Relaxed structures: P63/mmc Ru(0001) on F-43m AlAs(111)A

9 cells of Ru(0001) on 4 of AlAs(111)A, with [2-1-10] along [10-1]; the film is strained by −1.0% and −1.0% in the plane and +0.6% along its normal. The learned potential PET-MAD placed the film on the substrate, for up to three pairs of terminations. DFT then relaxed up to 6 Å on each side of the interface, with the rest of the substrate held and the rest of the film rigid, and the same atoms of each slab alone.

The interface (Al28As28Ru54), relaxed in r2SCAN+rVV10:
110
Lattice="8.0146 0 0 4.0073 6.9409 0 0 0 48" pbc="T T F"
Al 8.012 4.636 7.188
As 4.006 2.316 7.952
As 8.014 2.434 8.185
As 6.104 5.73 8.188
As 9.919 5.732 8.186
Al 8.009 0.007 8.689
Al 4.006 0.179 9.075
Al 2.153 3.388 9.071
Al 5.858 3.384 9.071
As 0 0 11.267
As 4.008 0.005 11.499
As 2.009 3.467 11.497
As 6.006 3.466 11.497
Al 2.004 1.157 12.246
Al 6.011 1.157 12.246
Al 4.007 4.627 12.246
Al 8.015 4.627 12.246
As 2.004 1.157 14.7
As 6.011 1.157 14.7
As 4.007 4.627 14.7
As 8.015 4.627 14.7
Al 4.007 2.314 15.518
Al 8.015 2.314 15.518
Al 6.011 5.784 15.518
Al 10.018 5.784 15.518
As 4.007 2.314 17.972
As 8.015 2.314 17.972
As 6.011 5.784 17.972
As 10.018 5.784 17.972
Al 0 0 18.79
Al 4.007 0 18.79
Al 2.004 3.47 18.79
Al 6.011 3.47 18.79
As 0 0 21.244
As 4.007 0 21.244
As 2.004 3.47 21.244
As 6.011 3.47 21.244
Al 2.004 1.157 22.062
Al 6.011 1.157 22.062
Al 4.007 4.627 22.062
Al 8.015 4.627 22.062
As 1.961 1.131 24.505
As 6.067 1.129 24.512
As 4.013 4.686 24.513
As 8.025 4.632 24.573
Al 4.015 2.316 25.036
Al 8.026 2.325 25.438
Al 6.027 5.785 25.438
Al 10.022 5.785 25.465
As 4.011 2.301 27.42
As 8.035 1.983 27.932
As 5.748 5.944 27.935
As 10.409 5.994 27.983
Al 6.028 3.465 28.104
Al 10.024 3.495 28.107
Al 8.052 6.912 28.107
Ru 4.021 2.305 30.089
Ru 6.722 2.297 30.225
Ru 9.329 2.289 30.224
Ru 5.366 4.647 30.226
Ru 8.037 4.622 30.224
Ru 10.693 4.65 30.241
Ru 4.022 6.931 30.229
Ru 6.662 6.909 30.224
Ru 9.389 6.909 30.24
Ru 1.346 0.759 32.318
Ru 4.022 0.782 32.265
Ru 6.705 0.757 32.313
Ru 2.704 3.065 32.265
Ru 5.345 3.068 32.261
Ru 8.034 3.091 32.295
Ru 4.024 5.402 32.313
Ru 6.709 5.385 32.296
Ru 9.352 5.382 32.302
Ru 1.341 2.296 34.424
Ru 4.013 2.299 34.424
Ru 6.674 2.298 34.421
Ru 2.673 4.606 34.426
Ru 5.343 4.605 34.421
Ru 8.017 4.611 34.434
Ru 4.008 6.924 34.438
Ru 6.682 6.928 34.425
Ru 9.348 6.927 34.426
Ru 1.367 0.772 36.593
Ru 4.039 0.772 36.593
Ru 6.71 0.772 36.593
Ru 2.703 3.085 36.593
Ru 5.375 3.085 36.593
Ru 8.046 3.085 36.593
Ru 4.039 5.399 36.593
Ru 6.71 5.399 36.593
Ru 9.382 5.399 36.593
Ru 0.032 0.002 38.753
Ru 2.704 0.002 38.753
Ru 5.375 0.002 38.753
Ru 1.368 2.316 38.753
Ru 4.04 2.316 38.753
Ru 6.711 2.316 38.753
Ru 2.704 4.629 38.753
Ru 5.375 4.629 38.753
Ru 8.047 4.629 38.753
Ru 1.369 0.771 40.817
Ru 4.04 0.771 40.817
Ru 6.712 0.771 40.817
Ru 2.705 3.085 40.817
Ru 5.376 3.085 40.817
Ru 8.048 3.085 40.817
Ru 4.04 5.399 40.817
Ru 6.712 5.399 40.817
Ru 9.383 5.399 40.817

The strained slab of P63/mmc Ru(0001) alone (Ru54), relaxed in r2SCAN+rVV10:
54
Lattice="8.0146 0 0 4.0073 6.9409 0 0 0 24" pbc="T T F"
Ru 1.342 2.297 6.698
Ru 4.013 2.297 6.698
Ru 6.685 2.297 6.698
Ru 2.678 4.61 6.698
Ru 5.349 4.61 6.698
Ru 8.021 4.61 6.698
Ru 4.013 6.924 6.698
Ru 6.685 6.924 6.698
Ru 9.356 6.924 6.698
Ru 1.345 0.756 8.762
Ru 4.016 0.756 8.762
Ru 6.688 0.756 8.762
Ru 2.681 3.07 8.762
Ru 5.352 3.07 8.762
Ru 8.024 3.07 8.762
Ru 4.017 5.384 8.762
Ru 6.688 5.384 8.762
Ru 9.36 5.384 8.762
Ru 1.332 2.291 10.894
Ru 4.003 2.291 10.894
Ru 6.675 2.291 10.894
Ru 2.668 4.605 10.894
Ru 5.339 4.605 10.894
Ru 8.011 4.605 10.894
Ru 4.003 6.918 10.894
Ru 6.675 6.918 10.894
Ru 9.347 6.918 10.894
Ru 1.353 0.761 13.064
Ru 4.025 0.761 13.064
Ru 6.697 0.761 13.064
Ru 2.689 3.075 13.064
Ru 5.361 3.075 13.064
Ru 8.032 3.075 13.064
Ru 4.025 5.389 13.064
Ru 6.697 5.389 13.064
Ru 9.368 5.389 13.064
Ru 1.354 2.305 15.224
Ru 4.026 2.305 15.224
Ru 6.697 2.305 15.224
Ru 2.69 4.619 15.224
Ru 5.362 4.619 15.224
Ru 8.033 4.619 15.224
Ru 4.026 6.933 15.224
Ru 6.697 6.933 15.224
Ru 9.369 6.933 15.224
Ru 1.355 0.761 17.287
Ru 4.027 0.761 17.287
Ru 6.698 0.761 17.287
Ru 2.691 3.075 17.287
Ru 5.362 3.075 17.287
Ru 8.034 3.075 17.287
Ru 4.027 5.388 17.287
Ru 6.698 5.388 17.287
Ru 9.37 5.388 17.287

The interface (Al28As28Ru54), relaxed in r2SCAN+rVV10:
110
Lattice="8.0146 0 0 4.0073 6.9409 0 0 0 48" pbc="T T F"
As 4.052 2.343 7.108
As 7.966 2.342 7.109
As 6.01 5.733 7.108
Al 0.438 0.255 8.186
Al 3.571 0.254 8.186
Al 2.001 2.975 8.183
Al 6.008 3.475 8.157
As 6.01 3.473 10.619
As 10.016 3.497 10.588
As 8.032 6.933 10.592
As 12.004 6.933 10.592
Al 2.002 1.162 11.413
Al 6.01 1.178 11.407
Al 4.021 4.622 11.408
Al 7.997 4.621 11.408
As 2.004 1.157 13.87
As 6.011 1.157 13.87
As 4.007 4.627 13.87
As 8.015 4.627 13.87
Al 4.007 2.314 14.688
Al 8.015 2.314 14.688
Al 6.011 5.784 14.688
Al 10.018 5.784 14.688
As 4.007 2.314 17.142
As 8.015 2.314 17.142
As 6.011 5.784 17.142
As 10.018 5.784 17.142
Al 0 0 17.96
Al 4.007 0 17.96
Al 2.004 3.47 17.96
Al 6.011 3.47 17.96
As 0 0 20.414
As 4.007 0 20.414
As 2.004 3.47 20.414
As 6.011 3.47 20.414
Al 2.004 1.157 21.232
Al 6.011 1.157 21.232
Al 4.007 4.627 21.232
Al 8.015 4.627 21.232
As 2.004 1.157 23.686
As 6.011 1.157 23.686
As 4.007 4.627 23.686
As 8.015 4.627 23.686
Al 8.015 2.313 24.417
Al 4.009 2.305 24.518
Al 6.019 5.788 24.512
Al 10.012 5.789 24.518
As 8.014 2.3 26.851
As 4.016 2.234 26.979
As 6.076 5.81 26.965
As 9.962 5.818 26.979
Al 8.03 0.153 27.972
Al 6.165 3.389 27.973
Al 9.855 3.37 28.008
Al 8.016 6.932 28.068
As 3.998 4.606 28.555
Ru 1.334 1.54 30.341
Ru 4.009 1.52 30.321
Ru 6.708 1.544 30.329
Ru 8.025 3.833 30.34
Ru 6.693 6.162 30.331
Ru 9.345 6.16 30.321
Ru 2.652 3.83 30.41
Ru 5.378 3.828 30.392
Ru 4.014 6.192 30.393
Ru 2.668 0.76 32.397
Ru 5.349 0.759 32.391
Ru 8.016 5.378 32.397
Ru 8.016 0.772 32.456
Ru 4.015 3.06 32.483
Ru 6.694 3.062 32.456
Ru 9.339 3.063 32.456
Ru 5.347 5.386 32.478
Ru 10.682 5.395 32.482
Ru 1.36 1.534 34.566
Ru 4.026 1.529 34.559
Ru 6.7 1.539 34.566
Ru 2.684 3.848 34.57
Ru 5.367 3.85 34.572
Ru 8.033 3.858 34.566
Ru 4.028 6.169 34.572
Ru 6.705 6.169 34.561
Ru 9.362 6.169 34.559
Ru 2.664 0.751 36.739
Ru 5.336 0.751 36.739
Ru 8.007 0.751 36.739
Ru 4 3.065 36.739
Ru 6.671 3.065 36.739
Ru 9.343 3.065 36.739
Ru 5.336 5.378 36.739
Ru 8.007 5.378 36.739
Ru 10.679 5.378 36.739
Ru 1.329 1.521 38.899
Ru 4.001 1.521 38.899
Ru 6.672 1.521 38.899
Ru 2.665 3.835 38.899
Ru 5.337 3.835 38.899
Ru 8.008 3.835 38.899
Ru 4.001 6.148 38.899
Ru 6.672 6.148 38.899
Ru 9.344 6.148 38.899
Ru 2.666 0.751 40.962
Ru 5.337 0.751 40.962
Ru 8.009 0.751 40.962
Ru 4.002 3.065 40.962
Ru 6.673 3.065 40.962
Ru 9.345 3.065 40.962
Ru 5.337 5.379 40.962
Ru 8.009 5.379 40.962
Ru 10.681 5.379 40.962
